Relaxed surfaces of ScV2C2 (R-3m)

Miller indices refer to the conventional cell with roughly a = 3.0 Å, c = 21.3 Å. A slab's termination, or an adsorbate's site, needn't be the most stable one. Unless it was free, the lattice is the bulk crystal's, which may come from another functional.

A (10-14) slab (12 C, 6 Sc and 12 V atoms), relaxed in r2SCAN:
30
Lattice="3.0281 0 0 0 8.0586 0 0 0 28.5571" pbc="T T F"
V 1.514 0.552 8.301
C 0 1.995 8.307
Sc 0 5.741 8.301
V 1.514 3.039 8.967
C 0 7.753 9.297
C 1.514 4.878 9.714
V 0 1.425 10.505
Sc 1.514 6.897 10.717
V 0 4.362 11.006
C 1.514 0.922 11.703
C 0 5.935 12.189
V 1.514 2.621 12.764
Sc 0 8.039 13.121
V 1.514 5.429 13.383
C 0 2.141 14
C 1.514 7.055 14.557
V 0 3.767 15.175
Sc 1.514 1.158 15.437
V 0 6.576 15.793
C 1.514 3.262 16.368
C 0 0.216 16.854
V 1.514 4.835 17.551
Sc 0 2.299 17.84
V 1.514 7.772 18.052
C 0 4.319 18.843
C 1.514 1.444 19.26
V 0 6.158 19.59
C 1.514 7.202 20.25
V 0 0.586 20.256
Sc 1.514 3.455 20.256

A (0001) slab (4 C, 2 Sc and 4 V atoms), relaxed in r2SCAN:
10
Lattice="3.0281 0 0 -1.5141 2.6224 0 0 0 27.1143" pbc="T T F"
V 0 0 7.529
C 1.514 0.874 8.373
Sc 0 1.748 9.954
C 0 0 11.426
V 1.514 0.874 12.407
V 0 1.748 14.708
C 0 0 15.689
Sc 1.514 0.874 17.161
C 0 1.748 18.741
V 0 0 19.585

A (01-15) slab (12 C, 6 Sc and 12 V atoms), relaxed in r2SCAN:
30
Lattice="3.0281 0 0 1.5141 8.4746 0 0 0 26.5745" pbc="T T F"
C 3.028 1.367 7.612
Sc 1.514 3.118 7.58
C 3.028 4.901 7.642
V 1.514 6.076 7.796
V 1.514 0.149 7.981
V 3.028 4.723 9.748
C 1.514 0.014 9.912
Sc 3.028 1.769 9.921
C 1.514 3.452 9.904
V 1.514 7.179 10.13
V 1.514 3.394 11.963
C 1.514 7.092 12.142
Sc 1.514 0.368 12.17
C 3.028 2.107 12.197
V 3.028 5.812 12.368
V 3.028 2.029 14.206
C 1.514 0.749 14.433
C 3.028 5.734 14.378
Sc 1.514 7.473 14.405
V 1.514 4.447 14.612
V 1.514 0.663 16.444
C 1.514 4.389 16.671
Sc 3.028 6.072 16.653
C 1.514 7.827 16.662
V 3.028 3.118 16.826
V 1.514 7.692 18.593
V 1.514 1.765 18.778
C 3.028 2.94 18.933
Sc 1.514 4.724 18.995
C 3.028 6.475 18.963

A (20-25) slab (36 C, 18 Sc and 36 V atoms), relaxed in r2SCAN:
90
Lattice="6.0562 0 0 -1.5141 15.1646 0 0 0 26.2001" pbc="T T F"
V 1.275 2.45 7.976
V 4.781 2.45 7.977
Sc 4.547 13.765 8.002
C -0.001 3.968 8.138
C 0 0.917 8.238
C 3.029 3.502 8.233
Sc 3.026 7.748 8.464
Sc 0.001 7.76 8.476
V 1.633 4.991 8.688
V 4.423 4.995 8.682
C 3.028 2.004 8.774
V 1.514 10.918 8.937
V 4.544 10.91 8.979
C -0.04 12.387 9.273
C 3.07 12.397 9.271
C 0.013 9.736 9.626
C 3.015 9.741 9.623
C 1.501 6.705 9.717
C 4.554 6.712 9.714
Sc 1.498 0.664 10.061
Sc 4.559 0.661 10.061
V 3.028 3.346 10.317
V 0 3.436 10.302
V 1.511 13.168 10.299
V 4.545 13.109 10.547
V -0.002 6.04 10.939
V 3.028 6.044 10.942
Sc 1.513 8.643 10.963
Sc 4.541 8.642 10.956
V 0.019 11.197 11.18
V 3.007 11.202 11.18
C 1.498 2.666 11.355
C 4.559 2.664 11.354
C 1.513 14.773 11.421
C 4.543 14.812 11.483
C -0.003 7.46 12.324
C 3.029 7.462 12.319
C 1.512 10.496 12.296
C 4.542 10.521 12.273
Sc -0.002 1.575 12.644
Sc 3.032 1.567 12.64
V 0.007 14.166 12.633
V 3.023 14.153 12.633
V 1.514 4.166 12.754
V 4.544 4.165 12.753
V 1.515 6.817 13.446
V 4.54 6.818 13.447
Sc -0.004 9.417 13.56
Sc 3.03 9.408 13.556
V 1.507 11.982 13.567
V 4.548 11.995 13.567
C 1.516 0.488 13.904
C 4.542 0.462 13.927
C -0.001 3.522 13.881
C 3.031 3.524 13.876
C 3.027 11.336 14.717
C 1.53 8.318 14.845
C 4.525 8.319 14.846
C 0.002 11.375 14.779
V 4.563 14.946 15.02
V 1.495 14.951 15.021
Sc 1.515 2.34 15.237
Sc 4.543 2.341 15.244
V 0 4.939 15.258
V 3.03 4.943 15.261
V 3.026 13.04 15.653
V 3.028 7.547 15.898
V 0 7.637 15.883
V 0.003 12.98 15.901
Sc 1.53 10.32 16.139
Sc 4.525 10.322 16.139
C 1.527 4.278 16.483
C 4.53 4.272 16.486
C 0.013 1.242 16.578
C 3.015 1.248 16.575
C 1.554 13.761 16.927
C 4.5 13.751 16.929
V 4.541 0.074 17.221
V 1.514 0.065 17.263
C 0 8.979 17.426
V 1.395 5.993 17.512
V 4.661 5.988 17.518
Sc 0.002 3.236 17.736
Sc 3.027 3.223 17.724
C 0 7.481 17.968
C 3.028 10.067 17.962
C 3.029 7.015 18.062
V 1.754 8.533 18.224
V 4.303 8.533 18.223
Sc 3.023 12.383 18.198
